Relaxed point defects in CaIn2Se4 (Fddd)

Each is one defect in a periodic cell, named by the atoms that it adds and removes. Nearby atoms may have rearranged, and its site needn't be the most stable one. Unless it was free, the lattice is the bulk crystal's, which may come from another functional.

One Se vacancy (Ca8In16Se31, charge +2), relaxed in r2SCAN+rVV10:
55
Lattice="10.5994 0 6.7367 -10.5994 0 6.7367 0 -10.7819 6.7367" pbc="T T T"
In -0.725 -0.208 2.148
Se -3.314 -0.018 3.34
Se 0.016 -2.07 3.611
In 0.023 -6.506 4.62
Ca -2.615 -2.762 5.089
Ca 2.652 -2.736 5.07
Se 0.026 -3.486 6.513
Se -5.323 -1.973 6.527
Se 5.273 -1.984 6.492
Se 2.043 -0.011 6.718
Se 8.588 -0.001 6.712
Se -3.279 -5.36 6.769
Se 3.378 -5.39 6.788
Se 0.047 -7.47 6.987
In -5.304 -4.202 7.939
In 0.051 -1.238 7.857
Ca -2.72 -7.912 8.425
In 0.016 -5.216 8.371
In 5.388 -5.155 8.427
In -5.302 -0.238 8.37
Ca 2.748 -7.902 8.612
In 5.248 -1.191 8.913
Se 0.019 -8.762 9.898
Se -5.312 -7.362 9.906
Se 5.425 -7.371 9.861
Se 3.329 -10.762 10.032
Se -8.581 -5.389 10.122
Se -1.923 -5.383 10.11
Se 1.983 -5.391 10.09
Se 8.64 -5.395 10.082
Se -3.339 -0.05 10.166
Se 3.295 -0.036 10.21
Se 5.412 -3.427 10.285
Se 0.073 -2.027 10.304
Se -5.315 -3.411 10.361
In -5.331 -9.564 11.306
Ca 2.794 -2.912 11.641
In 5.232 -10.548 11.82
In -5.313 -5.633 11.772
In 0.025 -5.563 11.828
Ca -2.677 -2.844 11.792
In 0.048 -9.56 12.345
In 5.361 -6.56 12.275
Se 0.097 -3.314 13.221
Se -3.293 -5.415 13.419
Se 3.348 -5.404 13.439
Se -1.953 -10.772 13.498
Se -5.309 -8.801 13.733
Se 5.309 -8.8 13.665
Se 0.092 -7.301 13.676
Ca 2.716 -8.066 15.127
Ca -2.539 -8.007 15.094
In 0.036 -4.275 15.588
Se 0.071 -8.704 16.589
In -0.722 -10.575 18.01

One Se vacancy (Ca8In16Se31, charge -2), relaxed in r2SCAN+rVV10:
55
Lattice="10.5994 0 6.7367 -10.5994 0 6.7367 0 -10.7819 6.7367" pbc="T T T"
In -0.018 -0.703 1.721
In -0.011 -3.51 2.355
Se -3.307 -0.067 3.353
Se 3.332 -0.044 3.369
In -0.005 -5.953 4.659
Ca -2.912 -2.746 5.008
Ca 2.82 -2.74 5.012
Se -0.052 -3.092 5.202
Se 5.418 -1.993 6.471
Se -5.44 -1.992 6.552
Se -3.3 -5.352 6.726
Se 3.328 -5.376 6.677
Se 1.98 -0.351 6.807
Se -1.979 -0.31 6.852
Se -0.034 -6.994 7.044
In -0.012 -1.908 7.734
In -5.326 -4.24 7.934
Ca -2.572 -8.086 8.42
Ca 2.49 -8.087 8.423
In 5.275 -5.16 8.413
In -5.299 -0.226 8.394
In -0.012 -4.696 8.46
In 5.258 -1.148 8.872
Se 5.352 -7.38 9.827
Se -0.035 -9.181 9.869
Se -5.319 -7.394 9.9
Se 8.597 -5.154 9.853
Se -8.593 -5.117 9.897
Se 1.963 -5.518 10.117
Se -1.968 -5.499 10.161
Se -5.157 -3.401 10.335
Se 5.118 -3.396 10.253
Se 0.033 -1.695 10.391
In -5.283 -9.633 11.317
In -5.253 -5.63 11.737
In 5.315 -10.548 11.808
In 0.009 -5.821 11.787
Ca -2.444 -2.679 11.779
Ca 2.507 -2.677 11.782
In 5.317 -6.561 12.242
In 0.001 -9.951 12.331
Se 0.034 -3.616 13.168
Se 3.325 -5.428 13.437
Se -8.653 -10.695 13.528
Se 8.652 -10.699 13.474
Se -3.347 -5.401 13.472
Se 0.041 -7.639 13.585
Se -5.216 -8.792 13.723
Se 5.242 -8.794 13.657
Ca -2.495 -8.048 15.22
Ca 2.585 -8.012 15.218
Se -3.336 -10.746 16.835
Se 3.305 -10.719 16.832
Se 0.045 -8.409 16.867
In 0.016 -10.299 18.561

One Se vacancy (Ca8In16Se31, charge +1, atomic moments summing to 0.6 μB), relaxed in r2SCAN+rVV10:
55
Lattice="10.5994 0 6.7367 -10.5994 0 6.7367 0 -10.7819 6.7367" pbc="T T T"
In -0.796 -0.276 2.179
Se -3.29 -0.02 3.363
Se 0.101 -2.087 3.664
In 0.036 -6.515 4.62
Ca -2.603 -2.75 5.072
Ca 2.685 -2.732 5.088
Se 0.028 -3.498 6.52
Se 5.294 -1.976 6.493
Se -5.37 -1.949 6.467
Se 2.032 -0.01 6.719
Se 8.619 -0.013 6.674
Se 3.376 -5.377 6.778
Se -3.27 -5.328 6.803
Se 0.031 -7.479 6.989
In -5.315 -4.152 7.927
In 0.048 -1.243 7.86
Ca -2.724 -7.949 8.447
In -0.001 -5.227 8.377
In 5.39 -5.152 8.412
In -5.33 -0.219 8.355
Ca 2.728 -7.914 8.654
In 5.28 -1.17 8.914
Se 0.018 -8.782 9.879
Se -5.308 -7.448 9.942
Se 5.426 -7.361 9.869
Se 3.323 -10.748 10.08
Se -8.561 -5.4 10.127
Se -1.932 -5.388 10.121
Se 1.982 -5.391 10.089
Se 8.656 -5.388 10.077
Se -3.335 -0.063 10.121
Se 3.256 -0.075 10.139
Se 5.418 -3.43 10.277
Se 0.056 -2.032 10.301
Se -5.299 -3.42 10.372
In -5.366 -9.683 11.408
Ca 2.776 -2.898 11.592
In 5.276 -10.536 11.813
In -5.316 -5.675 11.754
In 0.021 -5.557 11.831
Ca -2.666 -2.806 11.807
In 0.048 -9.56 12.323
In 5.374 -6.513 12.273
Se 0.097 -3.308 13.226
Se -3.29 -5.42 13.404
Se 3.341 -5.384 13.445
Se -1.958 -10.766 13.495
Se 5.323 -8.777 13.652
Se 0.095 -7.303 13.665
Se -5.394 -8.723 13.792
Ca 2.746 -8.069 15.131
Ca -2.548 -8 15.083
In 0.068 -4.251 15.605
Se 0.109 -8.681 16.546
In -0.769 -10.541 17.947

One Ca vacancy (Ca7In16Se32, charge -2), relaxed in r2SCAN+rVV10:
55
Lattice="10.5994 0 6.7367 -10.5994 0 6.7367 0 -10.7819 6.7367" pbc="T T T"
In 0.106 -0.151 1.706
Se -3.302 -0.02 3.335
Se 3.298 -0.127 3.419
Se -0.025 -1.953 3.55
In -0.038 -6.55 4.597
Ca 2.628 -2.7 5.05
Ca -2.65 -2.7 5.051
Se 5.31 -1.969 6.486
Se -0.023 -3.443 6.552
Se -5.275 -1.952 6.551
Se 3.302 -5.273 6.673
Se -8.6 -0.129 6.681
Se 1.969 -0.004 6.729
Se 8.671 -0.009 6.742
Se -3.302 -5.374 6.769
Se -1.998 -0.023 6.766
Se -0.068 -7.421 6.97
In -5.294 -4.191 7.928
In -0.006 -1.204 7.928
Ca -2.686 -8.085 8.42
In 0.119 -5.247 8.393
In 5.186 -5.244 8.444
In -5.406 -0.15 8.395
In 5.306 -1.201 8.91
Se -0.07 -8.759 9.868
Se -5.324 -7.385 9.921
Se 5.368 -7.419 9.867
Se -8.63 -5.394 10.111
Se -1.927 -5.382 10.084
Se 8.602 -5.375 10.069
Se -3.371 -0.008 10.095
Se 3.33 -0.003 10.109
Se 2.001 -5.275 10.166
Se 5.324 -3.442 10.286
Se -5.286 -3.423 10.351
Se -0.011 -1.972 10.351
In -5.263 -9.627 11.333
In 5.273 -10.544 11.791
In -5.317 -5.632 11.78
In 0.016 -5.633 11.792
Ca -2.65 -2.695 11.788
Ca 2.672 -2.7 11.788
In -0.037 -9.629 12.241
In 5.338 -6.549 12.24
Se -0.013 -3.425 13.223
Se -3.372 -5.38 13.487
Se 3.332 -5.392 13.463
Se -5.228 -8.759 13.707
Se 5.275 -8.791 13.651
Se 0.023 -7.386 13.652
Ca -2.613 -8.088 15.157
Ca 2.649 -8.088 15.155
In -0.004 -4.193 15.647
Se 0.025 -8.792 16.659
In 0.026 -10.545 18.518

One Ca vacancy (Ca7In16Se32, charge -1, atomic moments summing to 0.6 μB), relaxed in r2SCAN+rVV10:
55
Lattice="10.5994 0 6.7367 -10.5994 0 6.7367 0 -10.7819 6.7367" pbc="T T T"
In 0.094 -0.155 1.709
Se -3.299 -0.007 3.345
Se 3.303 -0.103 3.412
Se -0.029 -1.955 3.548
In -0.025 -6.56 4.583
Ca 2.61 -2.695 5.044
Ca -2.65 -2.698 5.05
Se -0.023 -3.441 6.547
Se 5.301 -1.985 6.49
Se -5.27 -1.952 6.552
Se 3.312 -5.29 6.687
Se -8.604 -0.104 6.689
Se 1.972 -0.009 6.73
Se 8.672 -0.003 6.738
Se -3.298 -5.386 6.761
Se -2 -0.011 6.756
Se -0.041 -7.424 6.968
In -5.29 -4.194 7.927
In -0.009 -1.201 7.926
Ca -2.704 -8.083 8.424
In 0.087 -5.238 8.386
In 5.215 -5.235 8.449
In -5.394 -0.153 8.392
In 5.309 -1.198 8.912
Se -0.042 -8.753 9.867
Se -5.33 -7.379 9.915
Se 5.34 -7.42 9.868
Se -8.628 -5.391 10.108
Se -1.934 -5.394 10.087
Se 8.597 -5.388 10.076
Se 1.987 -5.29 10.15
Se -3.372 -0.001 10.099
Se 3.327 -0.007 10.108
Se 5.324 -3.439 10.29
Se -0.001 -1.988 10.348
Se -5.299 -3.414 10.351
In -5.278 -9.62 11.324
In 5.276 -10.552 11.803
In -5.309 -5.63 11.773
In 0.009 -5.632 11.801
Ca -2.65 -2.698 11.789
Ca 2.69 -2.695 11.794
In -0.022 -9.622 12.251
In 5.325 -6.559 12.255
Se 0.001 -3.417 13.222
Se -3.364 -5.393 13.485
Se 3.329 -5.389 13.465
Se -5.257 -8.752 13.707
Se 5.273 -8.8 13.66
Se 0.029 -7.381 13.659
Ca -2.595 -8.086 15.152
Ca 2.65 -8.092 15.155
In -0.01 -4.197 15.646
Se 0.027 -8.801 16.651
In 0.024 -10.553 18.507

One In vacancy (Ca8In15Se32, charge -3), relaxed in r2SCAN+rVV10:
55
Lattice="10.5994 0 6.7367 -10.5994 0 6.7367 0 -10.7819 6.7367" pbc="T T T"
In -0.003 -0.157 1.849
Se 3.415 -0.051 3.253
Se -3.321 -0.015 3.347
Se -0.06 -2.2 3.35
In 0.002 -6.468 4.606
Ca -2.579 -2.517 5.079
Ca 2.46 -2.507 5.051
Se -5.342 -2.014 6.526
Se 5.31 -2.024 6.477
Se -0.054 -3.339 6.553
Se -3.302 -5.397 6.767
Se 3.323 -5.401 6.763
Se -8.651 -0.019 6.782
Se 8.657 -0.024 6.761
Se -0.027 -7.34 6.998
In -0.023 -0.886 7.759
In -5.313 -4.235 7.936
In 5.299 -5.182 8.444
In -0.01 -5.095 8.389
In -5.061 -0.25 8.359
Ca 2.496 -8.172 8.545
Ca -2.545 -8.122 8.531
In 5.27 -1.165 8.879
Se -5.306 -7.394 9.918
Se 5.304 -7.401 9.859
Se -0.03 -8.811 9.992
Se -1.963 -5.381 10.11
Se 1.96 -5.395 10.076
Se 8.573 -5.409 10.102
Se -8.581 -5.349 10.158
Se 0.028 -1.891 10.208
Se 3.329 -0.004 10.167
Se 5.321 -3.413 10.283
Se -5.327 -3.408 10.351
In -5.273 -9.614 11.345
Ca 2.64 -2.685 11.734
Ca -2.591 -2.649 11.75
In 5.212 -10.561 11.843
In 0.006 -5.758 11.791
In -5.351 -5.628 11.758
In 5.333 -6.576 12.272
Se 0.025 -3.409 13.079
Se 2.067 -10.769 13.429
Se -3.362 -5.393 13.441
Se 3.321 -5.412 13.44
Se -2.178 -10.749 13.558
Se 5.324 -8.804 13.687
Se -5.326 -8.781 13.753
Se 0.038 -7.171 13.886
Ca 2.582 -8.292 15.033
Ca -2.516 -8.164 15.055
In 0.003 -4.608 15.363
Se 0.039 -8.768 16.72
Se -3.328 -10.754 17.005
In 0.01 -10.57 18.534

One In vacancy (Ca8In15Se32, charge -2, atomic moments summing to 0.6 μB), relaxed in r2SCAN+rVV10:
55
Lattice="10.5994 0 6.7367 -10.5994 0 6.7367 0 -10.7819 6.7367" pbc="T T T"
In 0.005 -0.191 1.812
Se -0.073 -2.204 3.349
Se 3.396 -0.045 3.267
Se -3.314 -0.001 3.367
In -0.002 -6.496 4.629
Ca 2.46 -2.587 4.956
Ca -2.569 -2.557 5.072
Se -5.297 -2.008 6.523
Se 5.207 -1.991 6.479
Se -0.024 -3.341 6.562
Se 8.647 -0.024 6.748
Se -3.299 -5.417 6.773
Se 3.323 -5.418 6.762
Se -8.638 -0.034 6.763
Se -0.016 -7.36 7.036
In -0.046 -0.959 7.836
In -5.294 -4.23 7.939
In 5.293 -5.17 8.446
In 0.005 -5.099 8.405
In -5.121 -0.254 8.369
Ca 2.556 -8.163 8.503
Ca -2.58 -8.123 8.52
In 5.31 -1.182 8.895
Se -5.306 -7.379 9.914
Se 5.314 -7.397 9.85
Se 0.023 -8.836 9.97
Se -1.955 -5.394 10.111
Se 1.972 -5.397 10.088
Se 8.578 -5.427 10.121
Se 3.312 -0.007 10.089
Se -8.59 -5.365 10.164
Se 5.337 -3.416 10.297
Se 0.036 -1.923 10.252
Se -5.328 -3.408 10.355
In -5.305 -9.607 11.315
In 5.24 -10.541 11.819
In 0.013 -5.729 11.799
In -5.341 -5.626 11.769
Ca -2.618 -2.668 11.77
Ca 2.656 -2.697 11.754
In 5.326 -6.574 12.269
Se 0.021 -3.401 13.099
Se 1.937 -10.655 13.375
Se 3.326 -5.389 13.446
Se -2.108 -10.726 13.549
Se -3.356 -5.366 13.452
Se -5.309 -8.794 13.733
Se 5.286 -8.802 13.684
Se 0.032 -7.168 13.881
Ca -2.522 -8.125 15.092
Ca 2.592 -8.14 15.097
In -0.008 -4.631 15.363
Se 0.049 -8.771 16.721
Se -3.32 -10.774 16.959
In 0.012 -10.567 18.534

One interstitial Se atom (Ca8In16Se33, charge -2), relaxed in r2SCAN+rVV10:
57
Lattice="10.5994 0 6.7367 -10.5994 0 6.7367 0 -10.7819 6.7367" pbc="T T T"
In -0.476 -0.481 1.646
Se 0.27 -1.922 3.754
In 0.105 -6.619 4.555
Ca -2.557 -2.66 4.751
Ca 2.66 -2.758 5.132
Se -5.261 -1.976 6.509
Se 5.201 -1.885 6.462
Se -0.026 -3.438 6.572
Se 3.351 -5.347 6.748
Se -2.007 -0.037 6.747
Se 1.981 -0.024 6.738
Se -3.284 -5.372 6.758
Se -8.799 -0.192 6.902
Se 0.049 -7.396 6.983
In -5.277 -4.192 7.945
In -0.014 -1.191 7.957
In -5.338 -0.223 8.349
Ca -2.716 -8.012 8.406
In 0.006 -5.187 8.405
In 5.35 -5.127 8.42
Se 8.186 -2.427 8.44
Ca 2.576 -8.197 8.506
In 5.581 -1.219 8.933
Se -0.108 -8.948 9.76
Se 5.324 -7.353 9.834
Se -5.429 -7.302 9.858
Se -8.646 -5.327 10.038
Se 3.362 -0.095 10.034
Se 3.33 -10.752 10.08
Se -1.966 -5.46 10.095
Se 1.981 -5.519 10.074
Se 8.625 -5.585 10.173
Se -3.353 -10.511 10.271
Se 5.246 -3.448 10.342
Se -5.255 -3.348 10.356
Se -0.009 -2.029 10.367
In -5.476 -9.508 11.303
In -5.343 -5.58 11.724
In 5.318 -10.479 11.751
In 0.002 -5.729 11.766
Ca 2.704 -2.674 11.812
In -0.018 -9.75 12.176
In 5.345 -6.514 12.245
Ca -2.6 -2.607 12.239
Se 8.568 -10.365 13.111
Se 0.186 -3.55 13.173
Se -3.35 -5.488 13.396
Se 3.343 -5.365 13.438
Se 5.244 -8.759 13.633
Se 0.012 -7.489 13.585
Se -5.412 -8.751 13.727
Ca 2.631 -8.057 15.066
Ca -2.579 -8.148 15.166
In -0.187 -4.075 15.712
Se 0.153 -8.835 16.584
Se -3.359 -10.732 16.752
In 0.137 -10.552 18.455

One interstitial Se atom (Ca8In16Se33, charge -1, atomic moments summing to 0.6 μB), relaxed in r2SCAN+rVV10:
57
Lattice="10.5994 0 6.7367 -10.5994 0 6.7367 0 -10.7819 6.7367" pbc="T T T"
In 0.048 -0.22 1.713
Se 0.143 -1.905 3.634
In 0.063 -6.583 4.571
Ca -2.636 -2.649 4.72
Ca 2.589 -2.76 5.069
Se 5.118 -1.937 6.422
Se -0.078 -3.404 6.528
Se -5.217 -1.989 6.521
Se 3.307 -5.392 6.737
Se 1.971 -0.002 6.722
Se -3.295 -5.432 6.766
Se -0.008 -7.394 6.988
In -5.277 -4.221 7.93
In -0.029 -1.171 7.936
Se 7.96 -2.654 8.347
Ca 2.654 -8.084 8.44
In -0.039 -5.154 8.379
In 5.289 -5.163 8.43
In -5.256 -0.244 8.377
Ca -2.726 -8.022 8.465
In 5.496 -1.252 8.889
Se 5.325 -7.383 9.847
Se -0.015 -8.779 9.852
Se -5.411 -7.357 9.878
Se 3.333 -10.756 10.018
Se 1.97 -5.417 10.027
Se 3.358 -0.083 10.049
Se -1.96 -5.421 10.134
Se -8.662 -5.326 10.059
Se -3.321 -10.606 10.184
Se 8.611 -5.511 10.154
Se 5.201 -3.471 10.347
Se -5.299 -3.388 10.346
Se -0.007 -2.012 10.348
In -5.402 -9.578 11.313
In -5.378 -5.615 11.722
In 5.248 -10.513 11.762
In 0.054 -5.666 11.771
Ca 2.724 -2.664 11.782
Ca -2.658 -2.729 12.133
In -0.009 -9.613 12.267
In 5.319 -6.563 12.266
Se 0.182 -3.454 13.161
Se -3.39 -5.513 13.413
Se 3.33 -5.387 13.442
Se -8.602 -10.779 13.464
Se -2.004 -10.753 13.484
Se 8.691 -10.701 13.455
Se 5.273 -8.806 13.65
Se -5.306 -8.783 13.731
Se 0.023 -7.372 13.658
Ca 2.639 -8.101 15.111
Ca -2.59 -8.14 15.176
In -0.163 -4.113 15.637
Se 0.073 -8.817 16.631
Se -3.336 -10.75 16.868
In 0.063 -10.574 18.467

One interstitial Ca atom (Ca9In16Se32, charge +2), relaxed in r2SCAN+rVV10:
57
Lattice="10.5994 0 6.7367 -10.5994 0 6.7367 0 -10.7819 6.7367" pbc="T T T"
In 0.081 -0.19 1.73
Se -0.212 -2.099 3.407
Se 3.318 -0.015 3.364
In -0.012 -6.581 4.605
Ca 2.565 -2.678 5.043
Ca -2.65 -2.693 5.317
Se 0.002 -3.413 6.537
Se -5.302 -1.976 6.535
Se 5.349 -1.972 6.485
Se 3.313 -5.4 6.737
Se 2.021 -0.019 6.71
Se -3.323 -5.395 6.757
Se 8.647 -0.08 6.763
Se -0.052 -7.394 7.011
In -5.336 -4.221 7.923
In 0.034 -1.169 7.925
Ca 7.951 -2.699 8.271
Ca -2.717 -8.069 8.445
Ca 2.65 -8.088 8.424
In 0.04 -5.156 8.392
In -5.333 -0.232 8.39
In 5.214 -5.202 8.466
In 5.093 -0.956 8.819
Se -0.027 -8.787 9.878
Se -5.286 -7.365 9.939
Se 5.327 -7.386 9.877
Se -3.357 -10.779 10.015
Se 8.66 -5.392 10.007
Se -1.96 -5.391 10.073
Se 1.983 -5.38 10.108
Se 5.514 -3.291 10.141
Se -8.532 -5.46 10.218
Se -5.385 -3.399 10.338
Se 0.087 -1.99 10.339
In -5.293 -9.592 11.34
Ca -2.649 -2.688 11.286
In 5.304 -10.528 11.785
In -5.305 -5.603 11.78
In -0.011 -5.643 11.786
Ca 2.735 -2.718 11.778
In 0.02 -9.6 12.291
In 5.286 -6.57 12.289
Se -0.045 -3.418 13.222
Se 3.279 -5.374 13.444
Se -8.612 -10.776 13.481
Se -1.974 -10.775 13.491
Se -3.348 -5.312 13.506
Se -5.248 -8.777 13.746
Se 5.275 -8.818 13.68
Se 0.028 -7.353 13.681
Ca -2.582 -8.102 15.177
Ca 2.651 -8.086 15.185
In 0.214 -4.432 15.557
Se -0.014 -8.807 16.676
Se -3.341 -10.774 16.816
Se 3.231 -10.714 16.947
In 0.011 -10.567 18.519

One interstitial In atom (Ca8In17Se32, charge +3), relaxed in r2SCAN+rVV10:
57
Lattice="10.5994 0 6.7367 -10.5994 0 6.7367 0 -10.7819 6.7367" pbc="T T T"
In -0.091 -0.262 1.747
Se -3.358 -0.039 3.371
Se -0.065 -1.99 3.624
In -0.063 -6.554 4.498
Ca 2.63 -2.483 4.729
Ca -2.642 -2.545 5.049
Se 5.196 -1.957 6.419
Se -5.222 -1.986 6.467
Se -1.939 -0.037 6.72
Se 8.592 -0.041 6.735
Se 3.485 -5.683 6.798
Se -3.234 -5.303 6.757
Se -0.094 -7.456 6.879
Se 0.544 -3.29 6.93
In -5.278 -4.194 7.925
In 0.079 -0.794 8.145
In -0.285 -5.361 8.342
In -5.199 -0.26 8.345
Ca -2.743 -8.175 8.426
Ca 2.652 -8.225 8.408
In 2.635 -3.757 8.426
In 5.568 -5.351 8.487
In 5.218 -0.787 8.679
Se -0.064 -8.79 9.811
Se -5.317 -7.348 9.893
Se 4.74 -3.28 9.895
Se 3.377 -10.758 9.992
Se 5.393 -7.447 9.952
Se 1.806 -5.702 10.029
Se -8.635 -5.359 10.147
Se 8.541 -5.305 10.076
Se -3.281 -0.033 10.092
Se -2.066 -5.354 10.167
Se -5.321 -3.36 10.334
Se 0.115 -1.963 10.405
In -5.299 -9.554 11.338
In 5.313 -10.511 11.726
In -5.165 -5.569 11.694
Ca -2.648 -2.588 11.788
In -0.128 -5.571 11.878
Ca 2.682 -2.483 12.108
In 0.008 -9.556 12.229
In 5.369 -6.551 12.336
Se 0.029 -3.36 13.235
Se 2.025 -10.683 13.411
Se 3.344 -5.354 13.424
Se -3.233 -5.344 13.413
Se -8.669 -10.76 13.57
Se 5.284 -8.845 13.674
Se 0.025 -7.352 13.675
Se -5.225 -8.789 13.756
Ca -2.553 -8.162 15.148
Ca 2.652 -8.012 15.157
In -0.013 -4.201 15.643
Se 0.019 -8.845 16.628
Se 3.279 -10.673 16.895
In -0.005 -10.516 18.571

One interstitial In atom (Ca8In17Se32, charge +1), relaxed in r2SCAN+rVV10:
57
Lattice="10.5994 0 6.7367 -10.5994 0 6.7367 0 -10.7819 6.7367" pbc="T T T"
In -0.028 -0.236 1.7
Se -0.06 -1.981 3.552
In -0.007 -6.552 4.552
Ca 2.572 -2.616 4.889
Ca -2.648 -2.715 5.047
Se -5.236 -1.983 6.543
Se 5.295 -1.964 6.473
Se -0.03 -3.389 6.599
Se 1.939 -0.02 6.715
Se 8.621 -0.008 6.722
Se 3.395 -5.454 6.783
Se -3.298 -5.391 6.76
Se -0.038 -7.407 6.951
In -5.291 -4.219 7.946
In -0.123 -1.073 7.96
Ca -2.726 -8.105 8.417
Ca 2.651 -8.132 8.415
In -0.14 -5.229 8.38
In 2.653 -2.999 8.418
In -5.266 -0.235 8.393
In 5.444 -5.23 8.453
In 5.428 -1.071 8.871
Se -0.016 -8.781 9.819
Se -5.349 -7.364 9.9
Se 5.342 -7.409 9.881
Se 1.911 -5.455 10.048
Se 3.342 -10.78 10.069
Se -3.256 -10.715 10.146
Se -8.612 -5.359 10.126
Se 8.602 -5.391 10.072
Se -3.318 -0.007 10.109
Se 3.363 -0.019 10.114
Se -2.011 -5.409 10.153
Se 5.332 -3.388 10.232
Se -5.329 -3.385 10.358
Se 0.008 -1.964 10.358
In -5.297 -9.579 11.329
In -5.273 -5.612 11.742
In 5.301 -10.522 11.782
In -0.024 -5.614 11.824
Ca -2.648 -2.674 11.782
Ca 2.731 -2.619 11.944
In 0.002 -9.579 12.237
In 5.311 -6.552 12.28
Se 0.032 -3.389 13.21
Se -2.037 -10.715 13.421
Se -3.288 -5.408 13.414
Se 3.316 -5.358 13.442
Se -8.637 -10.78 13.496
Se -5.279 -8.781 13.747
Se 5.258 -8.803 13.66
Se 0.052 -7.364 13.667
Ca -2.569 -8.103 15.15
Ca 2.653 -8.077 15.151
In -0.004 -4.218 15.625
Se 0.046 -8.803 16.644
In 0.002 -10.521 18.522

One interstitial In atom (Ca8In17Se32, charge +2, atomic moments summing to 0.6 μB), loosely relaxed in r2SCAN+rVV10:
57
Lattice="10.5994 0 6.7367 -10.5994 0 6.7367 0 -10.7819 6.7367" pbc="T T T"
In -0.057 -0.233 1.712
Se -0.07 -1.973 3.569
In -0.031 -6.557 4.525
Ca 2.589 -2.521 4.801
Ca -2.646 -2.64 5.049
Se -5.223 -1.974 6.526
Se 5.222 -1.974 6.466
Se 0.188 -3.376 6.699
Se 8.61 -0.026 6.712
Se 3.435 -5.525 6.82
Se -3.273 -5.349 6.755
Se -0.065 -7.439 6.917
In -5.291 -4.209 7.936
In -0.036 -1.005 8.005
Ca 2.652 -8.158 8.416
Ca -2.739 -8.138 8.415
In -0.229 -5.301 8.356
In 2.649 -3.37 8.42
In -5.236 -0.232 8.381
In 5.528 -5.3 8.476
In 5.337 -0.999 8.823
Se -0.037 -8.774 9.821
Se -5.347 -7.351 9.907
Se 5.368 -7.438 9.914
Se 3.359 -10.753 10.043
Se 1.867 -5.528 10.009
Se -3.296 -10.758 10.128
Se -8.62 -5.356 10.138
Se 8.577 -5.349 10.075
Se 5.109 -3.372 10.13
Se -3.305 -0.023 10.119
Se -2.04 -5.388 10.167
Se -5.329 -3.365 10.347
Se 0.085 -1.977 10.362
In -5.302 -9.57 11.328
In -5.233 -5.579 11.724
In 5.304 -10.521 11.78
In -0.063 -5.581 11.844
Ca -2.648 -2.641 11.785
Ca 2.716 -2.52 12.036
In 0.008 -9.571 12.237
In 5.333 -6.556 12.305
Se 0.034 -3.368 13.222
Se -1.999 -10.757 13.437
Se 1.978 -10.765 13.432
Se -3.257 -5.386 13.404
Se 3.324 -5.354 13.431
Se -8.653 -10.752 13.522
Se -5.258 -8.773 13.745
Se 5.268 -8.815 13.677
Se 0.053 -7.354 13.659
Ca -2.556 -8.134 15.152
Ca 2.652 -8.041 15.154
In -0.003 -4.209 15.634
Se 0.035 -8.815 16.627
Se 3.325 -10.761 16.872
In 0.001 -10.523 18.523

Se in place of one Ca atom (Ca7In16Se33, charge +2), loosely relaxed in r2SCAN+rVV10:
56
Lattice="10.5994 0 6.7367 -10.5994 0 6.7367 0 -10.7819 6.7367" pbc="T T T"
In -0.636 -0.31 1.938
Se 3.554 -0.383 3.037
Se -0.107 -1.999 3.719
In 0.011 -6.513 4.624
Ca -2.645 -2.897 5.062
Ca 2.535 -2.852 5.268
Se -5.213 -1.983 6.364
Se 5.261 -1.897 6.415
Se 3.306 -5.377 6.673
Se -0.075 -3.435 6.652
Se 2.014 -0.032 6.742
Se -3.319 -5.382 6.768
Se -0.063 -7.451 6.987
Se -8.92 -0.433 7.084
In -5.321 -4.143 7.887
In -0.021 -1.15 7.954
In -4.796 -0.27 8.152
Ca -2.841 -7.955 8.291
Se 2.57 -9.312 8.42
In 0.094 -5.266 8.433
In 5.23 -5.238 8.389
In 5.323 -1.108 8.85
Se 0.265 -8.867 9.818
Se 5.372 -7.418 9.833
Se -5.355 -7.253 9.865
Se -3.316 -10.612 10.058
Se -1.914 -5.414 10.137
Se 8.624 -5.403 10.065
Se -8.611 -5.326 10.142
Se 3.301 0 10.086
Se 2.013 -5.408 10.154
Se 5.4 -3.393 10.156
Se -5.357 -3.234 10.275
Se 0.041 -1.928 10.393
In -5.399 -9.487 11.24
Ca 2.786 -2.864 11.542
In 5.33 -10.462 11.742
In -5.338 -5.494 11.722
In 0.054 -5.518 11.839
Ca -2.65 -2.726 11.786
In 5.299 -6.494 12.198
In 0.106 -9.533 12.337
Se 0.066 -3.249 13.285
Se 8.494 -10.696 13.361
Se -3.364 -5.381 13.415
Se 3.316 -5.314 13.417
Se -1.976 -10.669 13.469
Se 5.161 -8.74 13.589
Se -5.6 -8.826 13.735
Se 0.053 -7.285 13.69
Ca 2.651 -7.997 15.158
Ca -2.48 -7.986 15.274
In 0.018 -4.162 15.677
Se 0.134 -8.763 16.705
Se -3.229 -10.686 16.877
In -0.026 -10.497 18.541
